Relaxed structures from a DFT study of the aqueous cleavage of the Ti-O bond of Ti(OH)2F-OTi(OH)3 (a cluster model of TiO2) by acid hydrolysis with H3O⁺; 3 further explicit waters, hydrolysis

They can include metastable forms and fragments. Learned potentials proposed many of the starting structures.

The reactants' complex (1 F, 14 H, 10 O and 2 Ti atoms, charge +1, singlet), relaxed in B3LYP-D4 in a continuum of water:
27
pbc="F F F"
O 1.272 1.357 -1.048
Ti 1.946 -0.1 -0.102
O 3.486 -0.722 -0.816
O 2.287 0.385 1.597
O 0.584 -1.305 -0.118
Ti -1.179 -1.577 0.084
O -1.468 -1.708 -1.971
O -1 -1.554 2.175
F -1.897 -3.238 0.233
O -0.12 0.865 2.803
O -0.574 0.513 -2.966
O -0.876 2.157 0.493
O -2.169 -0.114 0.16
H 1.848 2.063 -1.387
H 3.56 -1.313 -1.584
H 1.514 0.605 2.179
H -1.081 -2.478 -2.421
H -0.422 -2.229 2.569
H -0.687 -0.663 2.52
H -0.296 1.296 3.654
H -0.464 1.47 2.102
H -0.127 0.45 -3.824
H 0.113 0.836 -2.335
H -1.259 3.028 0.307
H -0.103 2.046 -0.111
H -1.12 -0.876 -2.443
H -1.769 0.806 0.248

The products' complex (1 F, 14 H, 10 O and 2 Ti atoms, charge +1, singlet), relaxed in B3LYP-D4 in a continuum of water:
27
pbc="F F F"
O -3.631 0.116 1.603
Ti -1.935 -0.103 1.082
O -1.137 1.554 0.823
O -0.97 -1.038 2.31
O -1.806 -1 -0.5
Ti 1.912 0.037 -1.062
O 0.667 -1.141 -1.526
O 1.488 1.169 0.244
F 3.528 0.098 -1.908
O 2.793 -1.378 0.181
O 1.289 1.466 -2.457
O 1.124 -2.709 1.649
O -1.065 2.387 -1.838
H -4.065 -0.054 2.455
H -1.332 2.305 1.407
H -0.792 -0.703 3.206
H -0.273 -1.11 -1.191
H 0.549 1.359 0.516
H 3.553 -1.107 0.721
H 2.157 -1.9 0.779
H -2.547 -1.219 -1.089
H 0.374 1.861 -2.266
H 1.295 1.196 -3.39
H 0.349 -2.139 1.867
H 0.761 -3.449 1.137
H -1.127 3.355 -1.866
H -1.16 2.147 -0.887
